Relaxed surfaces of K3SbSe3S (R3c)

Miller indices refer to the conventional cell with roughly a = 11.7 Å, c = 13.5 Å. A slab's termination, or an adsorbate's site, needn't be the most stable one. Unless it was free, the lattice is the bulk crystal's, which may come from another functional.

A (11-20) slab (12 K, 4 S, 4 Sb and 12 Se atoms), relaxed in r2SCAN+rVV10 with the first 8 atoms held:
32
Lattice="7.8971 0 0 -0.5075 10.9756 0 0 0 26.9001" pbc="T T F"
Se 1.405 5.593 12.583
Se 5.383 0.257 12.739
K 3.714 8.167 13.17
K 7.519 2.946 13.447
K 3.571 2.946 13.453
K -0.234 8.167 13.73
Se 1.435 0.257 14.161
Se 5.354 5.593 14.317
K 0.18 2.609 8.178
K 3.951 8.174 8.248
Se 1.27 5.748 8.456
Se 5.577 0.232 8.605
Se 2.423 2.07 10.526
K 3.84 5.074 10.457
Sb 4.077 0.211 10.6
S 6.577 3.678 10.564
Sb -0.068 5.662 10.558
S 2.333 9.189 10.579
Se 6.191 7.542 10.701
K -0.403 10.668 10.864
K 3.546 10.668 16.037
Se 2.242 7.542 16.199
Sb 0.128 0.211 16.3
S 2.628 3.678 16.336
Sb 3.88 5.662 16.342
S 6.282 9.189 16.322
Se 6.372 2.07 16.374
K -0.109 5.074 16.443
Se 1.628 0.232 18.295
Se 5.219 5.748 18.444
K 4.128 2.609 18.722
K 0.003 8.174 18.652

A (10-11) slab (12 K, 4 S, 4 Sb and 12 Se atoms), relaxed in r2SCAN+rVV10 with the first 12 atoms held:
32
Lattice="7.8971 0 0 -0.2537 7.893 0 0 0 30.3485" pbc="T T F"
K 3.461 7.656 12.776
Sb 3.557 3.674 13.142
K 7.541 3.307 13.161
K 7.409 7.254 13.165
Se 2.046 5.169 14.463
Se 4.876 2.204 14.68
Se 0.927 1.182 15.669
S 5.942 6.136 15.687
K 3.338 7.52 16.721
K 3.063 3.561 17.11
K 7.012 3.565 17.105
Sb 7.252 7.489 17.086
Se 1.099 1.487 7.782
S 6.097 6.382 7.89
K 3.805 0.019 8.878
K 3.246 3.936 9.243
Sb 7.466 7.769 9.173
K 7.295 3.853 9.301
Se 1.177 6.314 10.464
Se 6.23 1.161 10.74
S 2.261 2.34 11.698
Se 5.085 5.043 11.699
Se 0.887 6.024 18.408
Se 6.008 0.856 18.633
S 1.989 2.031 19.576
Se 4.856 4.807 19.584
K 3.175 7.377 20.655
K 7.311 3.088 20.967
Sb 3.321 3.375 21.003
K 7.121 6.942 21.062
Se 1.825 4.87 22.297
Se 4.675 1.908 22.451

A (01-12) slab (12 K, 4 S, 4 Sb and 12 Se atoms), relaxed in r2SCAN+rVV10 with the first 8 atoms held:
32
Lattice="7.8971 0 0 0 11.3462 0 0 0 26.268" pbc="T T F"
Se 2.046 5.829 12.483
Se 5.995 11.19 12.483
K 7.409 8.23 13
K 3.461 8.789 13
K 3.063 2.834 13.268
K 7.012 2.84 13.268
S 1.993 0 14.036
S 5.942 5.673 14.036
K 7.519 8.109 8.224
K 3.571 8.91 8.224
S 2.167 6.073 8.521
S 6.115 10.947 8.521
K 3.593 0.579 10.352
Se 0.775 2.104 10.426
Se 4.723 3.569 10.426
K 7.542 5.094 10.352
Sb 3.478 5.699 10.446
Sb 7.427 11.32 10.446
Se 5.222 7.512 10.475
Se 1.274 9.507 10.475
Se 4.951 1.875 15.838
Se 1.003 3.798 15.838
K 3.425 6.193 15.807
K 7.374 10.826 15.807
Sb 7.27 5.719 15.978
Sb 3.321 11.3 15.978
Se 0.684 7.798 16.055
Se 4.633 9.221 16.055
Se 1.927 0.296 18.014
Se 5.876 5.377 18.014
K 7.217 2.389 18.135
K 3.269 3.284 18.135

A (10-10) slab (24 K, 8 S, 8 Sb and 24 Se atoms), relaxed in r2SCAN+rVV10 with the first 28 atoms held:
64
Lattice="11.3462 0 0 0 13.2314 0 0 0 30.2939" pbc="T T F"
Se 7.642 3.396 12.209
K 8.507 6.588 12.209
Se 3.704 10.012 12.209
K 2.84 13.204 12.209
K 3.116 6.588 12.688
K 8.23 13.204 12.688
Sb 0 1.997 14.168
S 0 4.343 14.168
Sb 0 8.612 14.168
S 0 10.959 14.168
K 5.397 2.177 14.331
K 5.95 8.793 14.331
Se 5.517 5.602 15.079
Se 5.829 12.217 15.079
Se 2.125 1.191 15.214
Se 9.221 7.807 15.214
Se 9.377 1.191 15.485
K 8.513 4.383 15.484
Se 1.969 7.807 15.485
K 2.834 10.998 15.484
K 2.557 4.383 15.963
K 8.789 10.998 15.963
S 5.673 2.138 17.443
Sb 5.673 6.407 17.443
S 5.673 8.754 17.443
Sb 5.673 13.023 17.443
K 11.07 6.588 17.606
K 0.277 13.204 17.606
K 5.693 0.651 8.275
K 5.654 7.267 8.275
Se 5.921 3.912 8.446
Se 5.425 10.528 8.446
Sb 5.701 4.269 10.899
Sb 5.645 10.884 10.899
K 0.342 4.251 11.113
K 11.005 10.867 11.113
S 5.692 6.609 11.17
S 5.654 13.224 11.17
Se 11.182 1.139 11.808
Se 3.539 3.402 11.814
Se 0.164 7.755 11.808
Se 7.807 10.018 11.814
Se 0.136 3.234 18.329
Se 11.21 9.849 18.329
Se 7.802 5.686 18.541
Se 3.544 12.302 18.541
K 8.419 2.342 18.746
K 2.927 8.957 18.746
Se 3.677 5.706 18.766
Se 7.669 12.322 18.766
K 3.169 2.408 19.054
K 8.177 9.023 19.054
Sb 0.048 3.856 20.756
S 0.014 6.202 20.751
Sb 11.299 10.471 20.756
S 11.332 12.818 20.751
Se 9.286 3.079 21.835
K 8.568 6.283 21.811
Se 2.06 9.695 21.835
K 2.778 12.899 21.811
K 2.757 6.37 21.919
K 8.59 12.985 21.919
Se 2.064 3.104 22.016
Se 9.282 9.719 22.016

A (11-20) slab (12 K, 4 S, 4 Sb and 12 Se atoms), relaxed in r2SCAN+rVV10 with the first 8 atoms held:
32
Lattice="7.8971 0 0 -0.5075 10.9756 0 0 0 26.9123" pbc="T T F"
Se 1.659 0.106 12.589
Se 5.129 5.744 12.745
K 3.968 2.679 13.177
K 3.317 8.434 13.459
K 7.266 8.434 13.453
K 0.02 2.679 13.736
Se 1.181 5.744 14.167
Se 5.608 0.106 14.323
K 0.286 3.263 8.288
K -0.308 8.156 8.344
Se 1.201 0.213 8.471
Se 5.641 5.562 8.673
K 3.994 0.072 10.163
Se 2.407 7.596 10.311
S 2.629 3.705 10.47
Sb 3.952 5.645 10.509
Sb 0.044 0.195 10.687
S 6.048 9.284 10.744
Se 6.501 2.225 10.81
K 0.012 5.427 11.16
K 3.961 5.427 15.752
Se 2.553 2.225 16.102
Sb 3.992 0.195 16.225
S 2.1 9.284 16.168
S 6.577 3.705 16.442
Sb 0.003 5.645 16.403
Se 6.356 7.596 16.601
K 0.045 0.072 16.749
Se 1.693 5.562 18.24
Se 5.15 0.213 18.441
K 4.234 3.263 18.624
K 3.641 8.156 18.568

A (32-51) slab (30 K, 10 S, 10 Sb and 30 Se atoms), relaxed in r2SCAN+rVV10 with the first 41 atoms held:
80
Lattice="7.8971 0 0 -1.2687 28.0193 0 0 0 29.8717" pbc="T T F"
Sb -0.137 4.395 12.216
K 2.81 18.433 12.224
K 6.758 18.434 12.219
Se 0.673 15.655 12.373
Se 6.249 6.311 12.771
S 2.247 7.863 12.933
K 2.953 23.602 13.005
Se 4.114 26.692 13.203
Sb 3.557 9.769 13.327
K -0.357 9.477 13.549
Se 2.046 11.748 13.576
Se 4.593 20.85 13.607
K -0.995 23.489 13.552
S 5.942 13.237 14.044
Se 1.405 3.93 14.13
K 3.338 14.963 14.118
K 3.571 1.162 14.447
K 7.519 1.163 14.441
Sb -0.645 15.143 14.438
Se 0.166 26.404 14.596
Se 5.741 17.059 14.993
K 3.714 6.331 15.227
S 1.739 18.611 15.155
Se 4.876 9.421 15.425
Sb 3.05 20.517 15.549
Se 5.354 3.579 15.829
K -0.234 6.218 15.775
K -0.864 20.225 15.771
Se 1.539 22.496 15.799
S 5.434 23.985 16.266
K 2.831 25.711 16.34
Se 0.898 14.678 16.353
K 3.063 11.91 16.669
K 7.012 11.911 16.663
Sb -1.152 25.891 16.66
Se 0.927 9.133 16.818
Se 5.234 27.807 17.216
S 2.501 1.34 17.377
K 3.207 17.079 17.449
Se 4.368 20.169 17.647
Sb 3.811 3.246 17.771
Se 0.542 22.065 7.975
K 3.215 24.623 8.142
Se 4.315 27.502 9.166
K 0.114 1.908 9.258
S 5.691 19.663 9.614
K 3.105 21.354 9.831
Sb -0.857 21.564 9.93
Se 1.186 4.891 10.156
K 3.901 7.299 10.451
Se 5.491 23.463 10.492
S 1.592 25.108 10.653
Sb 2.803 27.071 11.1
K -1.153 26.491 11.239
Se 2.416 0.886 11.408
Se 5.082 10.152 11.384
K -0.411 12.618 11.469
S 6.483 2.468 11.824
K 3.789 3.896 11.949
Se 0.634 21.096 11.935
K 7.742 2.755 17.837
Se 2.206 5.139 18.04
K 7.044 16.721 18.077
Se 4.776 14.37 18.172
S 6.231 6.713 18.475
K -0.994 22.607 18.527
K 3.505 8.182 18.566
Se 0.374 25.475 18.592
Sb 7.446 8.686 18.873
Se 5.795 10.498 19.337
S 1.743 12.216 19.426
K 2.768 27.841 19.514
Se 5.128 2.898 19.862
Sb 3.04 14.094 19.995
Se 1.565 16.083 20.161
K -0.099 5.267 20.609
K 7.03 13.453 20.582
Se 1.029 8.279 20.836
K 3.257 10.641 21.595
Se 4.164 13.695 22.144

A (10-14) slab (24 K, 8 S, 8 Sb and 24 Se atoms), relaxed in r2SCAN+rVV10 with the first 22 atoms held:
64
Lattice="11.3462 0 0 0 13.8239 0 0 0 28.4828" pbc="T T F"
K 0.277 5.237 13.02
K 11.07 12.149 13.02
Se 5.829 2.527 13.148
Sb 5.673 5.025 13.139
Se 5.517 9.439 13.148
Sb 5.673 11.937 13.139
S 0 1.262 14.05
S 0 8.174 14.05
Se 3.548 5.76 14.237
Se 7.799 12.672 14.237
Se 7.642 6.016 14.323
Se 3.704 12.928 14.323
K 2.834 2.522 14.433
K 8.513 9.434 14.433
K 8.789 2.976 14.586
K 2.557 9.888 14.586
K 5.95 0.726 16.155
K 5.397 7.638 16.155
Sb 0 0.513 16.274
Se 11.19 4.928 16.283
Sb 0 7.425 16.274
Se 0.156 11.84 16.283
S 0.498 2.595 7.502
S 10.848 9.507 7.502
K 10.681 5.487 7.645
K 0.665 12.399 7.645
Sb 0.069 2.402 9.777
Sb 11.277 9.314 9.777
K 5.099 2.982 9.971
K 6.247 9.894 9.971
Se 0.359 6.904 10.214
Se 10.987 13.816 10.214
Se 9.368 3.662 10.498
Se 1.978 10.574 10.498
S 5.709 5.841 10.918
S 5.637 12.753 10.918
Se 2.054 3.185 11.085
Se 9.292 10.097 11.085
K 8.693 6.851 11.411
K 2.654 13.763 11.411
K 8.212 0.687 11.549
K 3.135 7.599 11.549
S 5.631 3.673 17.131
S 5.715 10.585 17.131
Se 2.035 1.364 17.4
K 2.918 5.029 17.437
Se 9.311 8.276 17.4
K 8.428 11.941 17.437
Se 9.301 1.307 17.483
Se 2.045 8.219 17.483
K 8.221 5.229 17.898
K 3.125 12.14 17.898
Se 5.158 0.426 19.28
K 0.128 3.029 19.319
Se 6.188 7.338 19.28
K 11.218 9.941 19.319
Sb 5.401 2.889 19.358
Sb 5.945 9.801 19.358
Se 3.362 3.902 20.422
Se 7.984 10.814 20.422
Se 7.473 3.425 20.621
Se 3.873 10.336 20.621
K 7.525 0.154 21.224
K 3.821 7.066 21.224

A (21-31) slab (18 K, 6 S, 6 Sb and 18 Se atoms), relaxed in r2SCAN+rVV10 with the first 20 atoms held:
48
Lattice="7.8971 0 0 -0.7612 17.4134 0 0 0 28.5183" pbc="T T F"
Se 2.046 10.623 12.05
S 5.942 12.04 12.704
K 3.714 5.04 12.996
K 3.338 13.743 12.998
Se 5.354 2.233 13.242
Sb 7.252 13.88 13.338
K 7.663 4.858 13.525
Se 4.876 8.079 13.587
Se 5.741 15.71 14.134
S 1.739 17.228 14.492
Se 0.927 7.615 14.931
Sb 3.811 1.655 15.126
K 3.063 10.389 15.138
K 7.012 10.391 15.133
Se 0.898 13.175 15.178
K 7.794 1.337 15.309
Se 2.3 3.586 15.626
S 6.195 5.003 16.279
K 3.592 6.706 16.574
K 3.207 15.417 16.572
Se 1.377 4.217 7.818
K 4.016 6.692 8.295
S 6.555 1.595 9.138
K 3.943 3.206 9.535
Sb -0.03 3.463 9.684
Se 5.172 9.394 9.681
K -0.379 11.772 10.079
Se 6.296 5.256 10.484
S 2.382 6.903 10.841
Se 0.612 14.707 11.321
Sb 3.624 8.769 11.531
K 3.499 0.069 11.612
K 7.555 0.102 11.646
Se 1.46 2.763 11.621
K -0.333 8.175 11.665
Sb 7.478 6.886 16.922
Se 4.806 12.631 16.926
K 7.054 14.995 17.146
Se 5.146 1.016 17.155
Se 5.902 8.66 17.691
S 1.813 10.29 17.935
K 7.619 3.372 18.378
Sb 3.095 12.104 18.714
Se 1.1 6.215 18.779
Se 1.59 14.036 19.121
K 7.106 11.449 19.209
K 3.288 8.497 19.953
Se 4.24 11.463 20.791
